Relaxed surfaces of MgGeBi2 (I-42d)

Miller indices refer to the conventional cell with roughly a = 6.6 Å, c = 12.5 Å. A slab's termination, or an adsorbate's site, needn't be the most stable one. Unless it was free, the lattice is the bulk crystal's, which may come from another functional.

A (213) slab (20 Bi, 10 Ge and 10 Mg atoms), relaxed in r2SCAN+rVV10 with the first 15 atoms held:
40
Lattice="7.778 0 0 2.8025 14.4956 0 0 0 26.2285" pbc="T T F"
Bi 3.683 10.461 10.922
Ge 4.975 8.061 11.181
Bi 7.67 12.75 11.397
Ge 8.864 10.316 11.782
Bi 0.978 0.668 12.041
Mg 4.975 12.572 12.384
Bi 4.769 2.89 12.768
Mg 6.062 0.332 12.985
Bi 8.658 4.988 13.328
Ge 2.173 2.587 13.586
Bi 4.867 7.277 13.803
Ge 6.062 4.843 14.188
Bi 8.756 9.691 14.446
Mg 2.173 7.099 14.789
Bi 4.769 11.912 15.174
Bi 6.209 12.785 6.993
Bi 7.284 0.326 7.835
Bi 3.564 1.968 8.577
Mg 3.829 12.529 8.712
Bi 4.351 6.689 8.906
Ge 7.66 14.064 8.93
Mg 6.554 10.998 9.148
Ge 1.022 1.838 9.624
Mg 1.77 6.422 9.954
Mg 4.717 4.162 10.207
Bi 7.529 8.539 10.181
Bi 7.721 4.31 10.335
Mg 5.994 9.33 15.664
Bi 8.426 14.061 15.725
Mg 3.62 4.247 15.791
Ge 9.894 11.736 15.897
Bi 2.253 1.787 16.283
Mg 7.195 1.864 16.445
Ge 7.85 6.815 16.582
Ge 3.572 8.681 16.913
Ge 5.943 13.712 16.95
Bi 6.255 4.599 16.987
Bi 2.605 6.211 17.668
Bi 9.622 10.367 18.294
Bi 7.031 8.676 18.388

A (213) slab (20 Bi, 10 Ge and 10 Mg atoms), relaxed in r2SCAN+rVV10 with the first 15 atoms held:
40
Lattice="7.778 0 0 2.8025 14.4956 0 0 0 26.2285" pbc="T T F"
Bi 3.683 10.461 10.922
Ge 4.975 8.061 11.181
Bi 7.67 12.75 11.397
Ge 8.864 10.316 11.782
Bi 0.978 0.668 12.041
Mg 4.975 12.572 12.384
Bi 4.769 2.89 12.768
Mg 6.062 0.332 12.985
Bi 8.658 4.988 13.328
Ge 2.173 2.587 13.586
Bi 4.867 7.277 13.803
Ge 6.062 4.843 14.188
Bi 8.756 9.691 14.446
Mg 2.173 7.099 14.789
Bi 4.769 11.912 15.174
Bi 6.288 12.724 6.956
Bi 7.3 0.302 7.848
Bi 3.563 1.952 8.578
Mg 3.903 12.513 8.667
Bi 4.346 6.692 8.911
Ge 7.67 14.058 8.92
Mg 6.653 10.97 9.105
Ge 1.027 1.835 9.626
Mg 1.777 6.409 9.978
Mg 4.717 4.156 10.194
Bi 7.535 8.516 10.202
Bi 7.723 4.297 10.336
Mg 3.601 4.229 15.737
Mg 5.997 9.334 15.664
Bi 8.422 14.058 15.725
Ge 9.893 11.735 15.902
Bi 2.229 1.789 16.289
Mg 7.163 1.886 16.451
Ge 7.826 6.835 16.57
Ge 5.937 13.724 16.939
Bi 6.215 4.623 16.994
Ge 3.605 8.654 16.956
Bi 2.593 6.188 17.642
Bi 9.638 10.349 18.295
Bi 7.029 8.678 18.395

A (110) slab (12 Bi, 6 Ge and 6 Mg atoms), relaxed in r2SCAN+rVV10:
24
Lattice="7.778 0 0 -2.173 7.4683 0 0 0 26.2955" pbc="T T F"
Bi 2.994 6.661 6.728
Bi -0.134 2.756 7.29
Ge 7.366 0.084 7.861
Mg 2.492 4.037 7.895
Mg 2.057 7.391 9.371
Bi -0.763 6.491 9.532
Ge -0.999 3.747 9.694
Bi 4.201 2.782 9.844
Bi 0.255 2.805 11.944
Bi 2.961 6.356 11.934
Mg -2.12 7.415 11.94
Ge 2.872 3.626 12.091
Ge 1.785 7.36 14.204
Bi 4.048 2.622 14.361
Mg -1.033 3.681 14.356
Bi -0.831 6.539 14.352
Bi 3.114 6.517 16.452
Ge 0.087 0.013 16.602
Bi 0.323 2.757 16.764
Mg 3.143 3.657 16.924
Mg 3.579 0.303 18.401
Ge 6.279 3.818 18.435
Bi -1.22 6.491 19.005
Bi 4.081 2.926 19.567

A (116) slab (24 Bi, 12 Ge and 12 Mg atoms), relaxed in r2SCAN+rVV10 with the first 16 atoms held:
48
Lattice="9.3376 0 0 0 15.3258 0 0 0 24.4425" pbc="T T F"
Mg 0 6.792 11.02
Ge 4.669 6.792 11.02
Mg 2.334 14.455 11.02
Ge 7.003 14.455 11.02
Bi 7.085 1.819 11.527
Bi 2.253 1.969 11.461
Bi 4.587 9.482 11.527
Bi 0.082 9.631 11.461
Ge 0 2.525 12.915
Mg 4.669 2.525 12.915
Ge 2.334 10.188 12.915
Mg 7.003 10.188 12.915
Bi 9.256 5.215 13.422
Bi 4.751 5.365 13.356
Bi 2.416 12.878 13.422
Bi 6.921 13.027 13.356
Bi 0.145 3.335 7.329
Bi 2.189 10.998 7.329
Bi 4.473 3.028 7.552
Bi 7.199 10.691 7.552
Mg 8.547 0.745 8.099
Ge 5.82 0.838 8.062
Mg 3.125 8.408 8.099
Ge 5.852 8.501 8.062
Mg 7.103 3.517 8.996
Mg 4.569 11.18 8.996
Ge 2.203 3.322 9.075
Ge 0.132 10.985 9.075
Bi 6.914 6.449 9.512
Bi 4.758 14.112 9.512
Bi 2.394 6.04 9.631
Bi 9.278 13.703 9.631
Ge 6.956 5.723 14.858
Mg 2.337 5.835 14.914
Ge 4.716 13.386 14.858
Mg 9.335 13.498 14.914
Bi 4.978 0.775 15.263
Bi 0.347 1.124 15.303
Bi 6.694 8.438 15.263
Bi 1.987 8.787 15.303
Ge 2.816 2.105 16.058
Ge 8.856 9.767 16.058
Mg 7.248 2.362 16.275
Mg 4.424 10.025 16.275
Bi 3.252 4.408 17.318
Bi 8.42 12.07 17.318
Bi 6.265 4.796 17.37
Bi 5.407 12.459 17.37

A (211) slab (32 Bi, 16 Ge and 16 Mg atoms), relaxed in r2SCAN+rVV10 with the first 24 atoms held:
64
Lattice="12.1527 0 0 0.8058 15.5351 0 0 0 25.952" pbc="T T F"
Bi 4.491 5.173 10.972
Bi 4.894 12.94 10.972
Mg 11.457 3.93 11.281
Mg 11.86 11.698 11.281
Bi 12.486 6.575 11.741
Bi 12.889 14.342 11.741
Mg 7.175 5.24 11.999
Mg 7.578 13.008 11.999
Bi 7.863 0.114 12.308
Bi 8.266 7.882 12.308
Ge 2.892 6.55 12.717
Ge 3.295 14.318 12.717
Bi 3.455 1.332 12.976
Bi 3.858 9.1 12.976
Ge 10.359 0.093 13.436
Ge 10.762 7.861 13.436
Bi 11.262 2.646 13.845
Bi 11.665 10.413 13.845
Mg 6.076 1.403 14.154
Mg 6.479 9.171 14.154
Bi 7.105 4.048 14.614
Bi 7.508 11.815 14.614
Mg 1.794 2.713 14.872
Mg 2.197 10.481 14.872
Bi 1.39 13.143 7.842
Bi 9.448 7.578 7.94
Bi 9.384 0.349 8.044
Bi 5.147 1.418 8.747
Bi 5.981 9.519 8.806
Bi 1.238 2.982 9.129
Ge 10.808 5.421 9.055
Ge 11.14 13.574 9.063
Mg 6.637 6.722 9.326
Bi 1.592 10.496 9.284
Mg 3.604 15.012 9.295
Bi 8.341 4.155 9.441
Mg 11.878 0.639 9.533
Mg 11.777 8.366 9.519
Bi 8.946 11.932 9.558
Ge 7.667 1.409 9.92
Ge 8.521 9.245 9.98
Ge 3.532 2.618 10.539
Ge 4.034 10.379 10.596
Bi 2.63 5.447 15.185
Bi 3.301 13.139 15.237
Ge 9.737 4.048 15.678
Ge 9.978 11.768 15.684
Bi 10.714 6.677 15.904
Bi 10.925 14.373 15.9
Ge 5.897 13.296 16.232
Ge 4.104 2.382 16.32
Ge 5.066 4.828 16.345
Mg 1.558 15.083 16.407
Bi 6.192 7.483 16.638
Mg 1.337 7.588 16.57
Mg 8.567 1.166 16.683
Mg 8.818 8.547 17.096
Bi 5.762 0.303 17.185
Ge 4.81 9.573 17.519
Bi 1.484 1.886 17.81
Bi 2.213 10.017 17.797
Bi 10.621 2.905 18.008
Bi 9.304 11.105 18.298
Bi 6.292 11.705 18.496

A (105) slab (20 Bi, 10 Ge and 10 Mg atoms), relaxed in r2SCAN+rVV10 with the first 16 atoms held:
40
Lattice="6.6027 0 0 -3.3013 17.64 0 0 0 27.5577" pbc="T T F"
Bi -1.651 12.767 11.555
Ge 3.301 7.477 11.887
Bi 4.836 2.295 12.178
Ge 0 14.752 12.469
Bi 1.651 9.462 12.801
Mg 0 4.388 13.051
Bi -1.535 16.845 13.342
Mg 3.301 11.663 13.633
Bi 4.952 6.589 13.884
Ge 3.301 1.298 14.215
Bi 1.535 13.756 14.506
Ge 0 8.574 14.798
Bi 1.651 3.283 15.129
Mg 3.301 15.849 15.38
Bi -1.535 10.667 15.671
Mg 3.301 5.485 15.962
Bi 4.883 4.066 8.24
Bi 1.65 1.314 8.836
Ge 5.499 1.62 9.206
Bi 4.092 8.7 9.576
Mg -0.785 6.434 9.671
Ge 3.048 3.383 10.139
Bi 1.598 15.367 10.238
Mg 3.386 0.123 10.774
Bi 1.588 5.512 11.029
Mg -3.219 17.57 11.065
Mg -0.63 10.058 11.173
Ge 2.241 12.915 11.288
Bi 5.022 0.573 16.319
Ge -0.117 12.856 16.508
Mg 2.069 0.455 16.777
Bi 1.196 7.283 16.905
Ge -0.14 2.797 17.236
Mg 2.654 9.974 17.208
Bi -1.133 15.166 17.637
Bi -0.996 5.357 17.985
Ge 2.862 14.639 17.975
Bi 1.571 12.305 18.595
Bi 1.75 16.772 19.196
Bi 0.785 1.123 19.257

A (101) slab (12 Bi, 6 Ge and 6 Mg atoms), relaxed in r2SCAN+rVV10 with the first 12 atoms held:
24
Lattice="6.6027 0 0 -3.3013 7.0426 0 0 0 31.1257" pbc="T T F"
Bi 1.535 4.895 11.502
Mg 3.301 2.748 12.231
Bi 1.651 0.546 13.062
Ge 0 5.495 13.689
Bi -1.535 3.347 14.418
Ge 0 1.2 15.147
Bi 1.651 6.149 15.774
Mg 3.301 3.947 16.605
Bi 1.535 1.8 17.334
Mg 0 6.695 18.063
Bi -1.651 4.493 18.895
Ge 0 2.4 19.522
Bi 2.244 3.711 7.817
Bi -1.995 5.693 8.076
Ge -0.087 4.188 9.366
Ge 2.699 1.655 9.567
Bi 5.298 1.844 10.122
Mg -2.846 6.693 10.594
Bi 4.973 0.326 20.335
Ge 3.274 5.222 20.999
Bi 1.752 2.988 21.622
Mg -0.899 3.749 22.126
Mg 2.756 0.303 22.179
Bi -2.365 5.628 23.544

A (101) slab (12 Bi, 6 Ge and 6 Mg atoms), relaxed in r2SCAN+rVV10 with the first 12 atoms held:
24
Lattice="6.6027 0 0 -3.3013 7.0426 0 0 0 31.1257" pbc="T T F"
Bi 1.535 4.895 11.502
Mg 3.301 2.748 12.231
Bi 1.651 0.546 13.062
Ge 0 5.495 13.689
Bi -1.535 3.347 14.418
Ge 0 1.2 15.147
Bi 1.651 6.149 15.774
Mg 3.301 3.947 16.605
Bi 1.535 1.8 17.334
Mg 0 6.695 18.063
Bi -1.651 4.493 18.895
Ge 0 2.4 19.522
Bi 2.255 3.818 7.808
Bi -1.991 5.815 8.083
Ge -0.092 4.274 9.344
Ge 2.696 1.736 9.536
Bi 5.299 1.921 10.074
Mg -2.912 6.73 10.615
Bi 4.974 0.324 20.333
Ge 3.277 5.22 21
Bi 1.756 2.984 21.619
Mg -0.894 3.743 22.13
Mg 2.757 0.296 22.174
Bi -2.362 5.625 23.545

A (111) slab (20 Bi, 10 Ge and 10 Mg atoms), relaxed in r2SCAN+rVV10 with the first 16 atoms held:
40
Lattice="9.3376 0 0 -4.6688 13.2889 0 0 0 24.9181" pbc="T T F"
Bi 4.751 0.665 10.508
Bi -0.082 0.607 10.661
Mg 2.334 2.092 11.131
Ge 7.003 2.092 11.131
Bi -2.416 10.221 11.601
Bi 2.416 10.164 11.754
Mg 0 11.649 12.224
Ge 4.669 11.649 12.224
Bi 0.082 6.489 12.694
Bi 4.587 6.432 12.847
Mg -2.334 7.916 13.317
Ge 2.334 7.916 13.317
Bi 6.921 2.757 13.787
Bi 2.416 2.699 13.94
Mg 0 4.184 14.41
Ge 4.669 4.184 14.41
Bi 2.19 10.999 7.206
Bi -2.148 11.225 7.237
Ge 0.123 12.826 7.91
Bi -0.697 7.697 8.327
Mg 4.599 12.104 8.393
Ge -3.055 9.311 9.113
Bi 3.313 8.819 9.166
Mg 0.04 10.343 9.247
Bi 7.795 4.06 9.315
Mg 6.001 6.381 9.699
Ge 0.481 5.852 10.112
Bi 3.289 5.098 10.278
Bi 4.832 12.479 14.886
Mg 6.791 0.172 15
Bi -0.268 11.956 15.023
Ge 2.444 0.545 15.784
Bi 2.235 8.521 15.99
Mg 4.742 9.843 15.964
Bi -2.145 8.394 16.145
Mg 2.326 5.753 16.792
Ge 7.238 5.816 16.933
Ge 0.044 9.945 16.941
Bi 4.923 4.364 17.098
Bi -0.072 4.228 17.38

A (100) slab (16 Bi, 8 Ge and 8 Mg atoms), relaxed in r2SCAN+rVV10 with the first 12 atoms held:
32
Lattice="6.6027 0 0 0 12.4417 0 0 0 27.6654" pbc="T T F"
Ge 3.301 0 12.182
Ge 0 3.11 12.182
Mg 3.301 6.221 12.182
Mg 0 9.331 12.182
Bi 4.952 1.555 13.717
Bi 1.535 4.666 13.833
Bi 1.766 10.887 13.833
Bi 4.952 7.776 13.948
Mg 0 0 15.483
Mg 3.301 3.11 15.483
Ge 0 6.221 15.483
Ge 3.301 9.331 15.483
Bi 1.32 10.01 7.133
Bi 5.584 8.005 7.323
Ge 0.395 5.989 8.722
Ge 3.335 9.064 8.855
Mg 0.421 11.87 9.151
Mg 2.463 4.362 9.511
Bi 5.186 4.844 10.498
Bi 1.672 7.644 10.502
Bi 4.718 10.85 10.47
Bi 1.705 1.652 10.566
Bi 1.596 7.873 17.099
Bi 1.629 1.424 17.163
Bi 5.186 4.629 17.195
Bi 4.718 11.065 17.167
Mg 0.839 10.583 18.155
Mg 2.88 5.649 18.515
Ge 6.569 2.843 18.811
Ge 2.906 12.21 18.943
Bi 4.32 1.784 20.342
Bi 1.981 3.789 20.532

A (114) slab (16 Bi, 8 Ge and 8 Mg atoms), relaxed in r2SCAN+rVV10 with the first 16 atoms held:
32
Lattice="9.3376 0 0 4.6688 11.2201 0 0 0 23.6106" pbc="T T F"
Bi 6.921 6.104 9.819
Ge 2.334 3.231 9.864
Mg 7.003 3.231 9.864
Bi 11.754 5.968 9.909
Bi 9.419 9.771 11.113
Ge 4.669 6.898 11.158
Mg 9.338 6.898 11.158
Bi 4.587 9.635 11.203
Bi 2.253 2.218 12.407
Bi 7.085 2.082 12.498
Mg 7.003 10.566 12.452
Ge 11.672 10.566 12.452
Mg 4.669 3.013 13.747
Ge 9.338 3.013 13.747
Bi 4.751 5.886 13.701
Bi 9.256 5.75 13.792
Bi 7.803 10.109 7.164
Bi 7.495 0.099 7.389
Bi 9.369 2.694 8.124
Ge 6.242 8.18 8.179
Bi 4.517 2.561 8.398
Mg 12.884 8.533 8.5
Mg 5.531 11.121 8.714
Ge 9.802 11.155 8.814
Mg 11.64 6.942 14.637
Bi 6.713 9.029 14.949
Bi 11.378 9.764 15.111
Ge 6.992 6.282 15.348
Ge 8.776 10.641 15.528
Mg 4.645 10.954 15.742
Bi 3.727 1.925 16.332
Bi 10.061 2.385 16.362

A (001) slab (16 Bi, 8 Ge and 8 Mg atoms), relaxed in r2SCAN+rVV10 with the first 12 atoms held:
32
Lattice="6.6027 0 0 0 13.2054 0 0 0 26.9017" pbc="T T F"
Bi 1.535 1.651 11.896
Bi 5.068 4.952 11.896
Bi 1.535 8.253 11.896
Bi 5.068 11.555 11.896
Ge 0 0 13.451
Mg 3.301 3.301 13.451
Ge 0 6.603 13.451
Mg 3.301 9.904 13.451
Bi 4.952 1.535 15.006
Bi 1.651 5.068 15.006
Bi 4.952 8.138 15.006
Bi 1.651 11.67 15.006
Bi 1.234 11.351 8.272
Bi 4.624 2.442 8.499
Bi 2.03 4.129 8.621
Ge 4.007 11.233 8.771
Bi 4.571 8.668 8.986
Mg 6.003 0.021 9.608
Mg 2.862 0.301 9.755
Ge 6.595 3.308 10.327
Mg 3.063 6.342 10.281
Ge 0.027 9.87 10.316
Ge 3.295 0.088 16.63
Ge 3.317 6.554 16.587
Mg 6.458 9.9 16.712
Mg 6.524 3.452 16.769
Mg 0.218 0.116 17.033
Bi 4.151 4.474 18.216
Bi 1.656 8.051 18.244
Bi 2.214 2.055 18.318
Bi 4.721 11.658 18.343
Ge 2.1 10.677 18.415

A (112) slab (36 Bi, 18 Ge and 18 Mg atoms), relaxed in r2SCAN+rVV10 with the first 24 atoms held:
72
Lattice="7.778 0 0 0 28.0128 0 0 0 22.9272" pbc="T T F"
Bi 7.67 4.587 10.964
Bi 3.781 7.085 10.964
Bi 7.67 13.925 10.964
Bi 3.781 16.423 10.964
Bi 7.67 23.262 10.964
Bi 3.781 25.76 10.964
Bi 7.572 0.082 11.095
Bi 3.683 2.253 11.095
Bi 7.572 9.419 11.095
Bi 3.683 11.59 11.095
Bi 7.572 18.757 11.095
Bi 3.683 20.928 11.095
Ge 4.975 0 11.963
Ge 1.086 2.334 11.963
Mg 4.975 4.669 11.963
Mg 1.086 7.003 11.963
Ge 4.975 9.338 11.963
Ge 1.086 11.672 11.963
Mg 4.975 14.006 11.963
Mg 1.086 16.341 11.963
Ge 4.975 18.675 11.963
Ge 1.086 21.01 11.963
Mg 4.975 23.344 11.963
Mg 1.086 25.678 11.963
Bi 2.693 6.113 6.848
Bi 2.693 15.451 6.848
Bi 2.693 24.789 6.848
Bi 6.543 7.836 7.11
Bi 6.543 17.173 7.11
Bi 6.543 26.511 7.11
Ge 0.281 5.826 8.069
Ge 0.281 15.164 8.069
Ge 0.281 24.501 8.069
Bi 3.104 1.166 8.199
Bi 6.843 3.433 8.23
Bi 3.104 10.504 8.199
Bi 6.843 12.771 8.23
Bi 3.104 19.842 8.199
Bi 6.843 22.108 8.23
Mg 4.035 3.975 8.253
Mg 4.035 13.313 8.253
Mg 4.035 22.651 8.253
Mg 0.236 0.706 8.354
Ge 4.107 7.918 8.397
Mg 0.236 10.043 8.354
Ge 4.107 17.255 8.397
Mg 0.236 19.381 8.354
Ge 4.107 26.593 8.397
Bi 0.896 2.426 14.707
Bi 4.305 4.915 14.697
Bi 0.482 6.533 14.673
Bi 4.732 9.208 14.698
Bi 0.896 11.764 14.707
Bi 4.305 14.253 14.697
Bi 0.482 15.871 14.673
Bi 4.732 18.546 14.698
Bi 0.896 21.101 14.707
Bi 4.305 23.59 14.697
Bi 0.482 25.208 14.673
Bi 4.732 27.884 14.698
Mg 1.867 9.042 14.83
Mg 1.867 18.379 14.83
Mg 1.867 27.717 14.83
Mg 5.823 2.517 14.95
Mg 5.823 11.854 14.95
Mg 5.823 21.192 14.95
Ge 5.803 6.939 15.896
Ge 5.803 16.276 15.896
Ge 5.803 25.614 15.896
Ge 1.927 4.609 16.086
Ge 1.927 13.946 16.086
Ge 1.927 23.284 16.086
